Relaxed surfaces of Ni2Sn (P63/mmc)

Miller indices refer to the conventional cell with roughly a = 4.2 Å, c = 5.4 Å. A slab's termination, or an adsorbate's site, needn't be the most stable one. Unless it was free, the lattice is the bulk crystal's, which may come from another functional.

A (0001) slab with H added as an adsorbate (1 H, 32 Ni and 16 Sn atoms), relaxed in RPBE with the first 26 atoms held:
49
Lattice="4.3336 7.506 0 -4.3336 7.506 0 0 0 24.9709" pbc="T T F"
Ni 0 0.331 6.384
Ni 0 7.837 6.384
Sn -2.167 9.232 6.648
Sn 2.167 9.232 6.648
Sn 0 5.289 7.127
Sn 0 12.795 7.127
Ni 0 2.779 7.372
Ni -2.167 6.754 7.394
Ni 2.167 6.754 7.394
Ni 0 10.285 7.372
Ni -2.167 3.853 8.518
Ni 2.167 3.853 8.518
Ni 0 0.033 8.742
Ni 0 7.539 8.742
Sn 0 2.502 9.899
Ni 0 5.004 9.899
Sn -2.167 6.255 9.899
Sn 2.167 6.255 9.899
Ni -2.167 8.757 9.899
Ni 2.167 8.757 9.899
Sn 0 10.008 9.899
Ni 0 12.51 9.899
Ni 0 0 11.235
Ni -2.167 3.753 11.235
Ni 2.167 3.753 11.235
Ni 0 7.506 11.235
Sn 0 12.506 12.505
Sn 0 4.772 12.553
Ni -2.083 6.32 12.591
Ni 2.083 6.32 12.591
Sn -2.369 8.871 12.56
Sn 2.369 8.871 12.56
Ni 0 9.898 12.627
Ni -2.099 11.301 13.761
Ni 2.099 11.301 13.761
Ni 0 7.474 13.916
Ni 0 14.838 13.925
Ni 0 2.484 14.064
H 0 1.056 15.057
Ni 0 4.745 15.148
Ni 0 12.334 15.073
Ni -2.442 8.813 15.197
Ni 2.442 8.813 15.197
Sn -2.108 6.249 15.338
Sn 2.108 6.249 15.338
Sn 0 9.731 15.44
Ni -2.116 11.212 16.114
Ni 2.116 11.212 16.114
Sn 0 2.65 16.841

A (0001) slab with H added as an adsorbate (1 H, 32 Ni and 16 Sn atoms), relaxed in RPBE with the first 26 atoms held:
49
Lattice="4.3336 7.506 0 -4.3336 7.506 0 0 0 24.9709" pbc="T T F"
Ni 0 0.331 6.384
Ni 0 7.837 6.384
Sn -2.167 9.232 6.648
Sn 2.167 9.232 6.648
Sn 0 5.289 7.127
Sn 0 12.795 7.127
Ni 0 2.779 7.372
Ni -2.167 6.754 7.394
Ni 2.167 6.754 7.394
Ni 0 10.285 7.372
Ni -2.167 3.853 8.518
Ni 2.167 3.853 8.518
Ni 0 0.033 8.742
Ni 0 7.539 8.742
Sn 0 2.502 9.899
Ni 0 5.004 9.899
Sn -2.167 6.255 9.899
Sn 2.167 6.255 9.899
Ni -2.167 8.757 9.899
Ni 2.167 8.757 9.899
Sn 0 10.008 9.899
Ni 0 12.51 9.899
Ni 0 0 11.235
Ni -2.167 3.753 11.235
Ni 2.167 3.753 11.235
Ni 0 7.506 11.235
Sn -0.001 5.024 12.525
Sn 0.004 12.282 12.548
Ni 0.005 2.396 12.59
Ni -2.26 6.335 12.582
Ni 2.256 6.312 12.584
Sn -1.946 8.877 12.607
Sn 1.952 8.876 12.556
Ni -2.076 3.809 13.752
Ni 2.089 3.802 13.768
Ni 4.32 7.516 13.878
Ni 0.031 7.391 13.953
Ni -0.004 10.009 14.028
Ni 0.059 4.937 15.108
Ni 0.05 12.297 15.142
Ni 1.987 8.894 15.15
Sn -2.181 6.31 15.303
Sn 2.267 6.335 15.33
Ni -1.878 8.869 15.331
Sn 0.045 2.346 15.374
Ni -2.068 3.79 16.113
Ni -2.111 11.311 16.122
H -2.283 8.245 16.641
Sn 0.097 10.009 16.685

A (0001) slab (32 Ni and 16 Sn atoms), relaxed in RPBE with the first 26 atoms held:
48
Lattice="4.3336 7.506 0 -4.3336 7.506 0 0 0 24.9709" pbc="T T F"
Ni 0 0.331 6.384
Ni 0 7.837 6.384
Sn -2.167 9.232 6.648
Sn 2.167 9.232 6.648
Sn 0 5.289 7.127
Sn 0 12.795 7.127
Ni 0 2.779 7.372
Ni -2.167 6.754 7.394
Ni 2.167 6.754 7.394
Ni 0 10.285 7.372
Ni -2.167 3.853 8.518
Ni 2.167 3.853 8.518
Ni 0 0.033 8.742
Ni 0 7.539 8.742
Sn 0 2.502 9.899
Ni 0 5.004 9.899
Sn -2.167 6.255 9.899
Sn 2.167 6.255 9.899
Ni -2.167 8.757 9.899
Ni 2.167 8.757 9.899
Sn 0 10.008 9.899
Ni 0 12.51 9.899
Ni 0 0 11.235
Ni -2.167 3.753 11.235
Ni 2.167 3.753 11.235
Ni 0 7.506 11.235
Sn 0 4.782 12.548
Sn -2.369 8.871 12.547
Sn 2.369 8.871 12.547
Sn 0 12.528 12.518
Ni -2.075 6.323 12.588
Ni 2.075 6.323 12.588
Ni 0 9.913 12.631
Ni -2.094 11.316 13.756
Ni 2.094 11.316 13.756
Ni 0 7.505 13.926
Ni 0 2.475 13.984
Ni 0 14.876 13.954
Ni 0 4.717 15.146
Ni -2.377 8.82 15.133
Ni 2.377 8.82 15.133
Ni 0 12.363 15.094
Sn -2.115 6.26 15.325
Sn 2.115 6.26 15.325
Sn 0 9.781 15.462
Ni -2.154 11.206 16.105
Ni 2.154 11.206 16.105
Sn 0 2.369 16.633
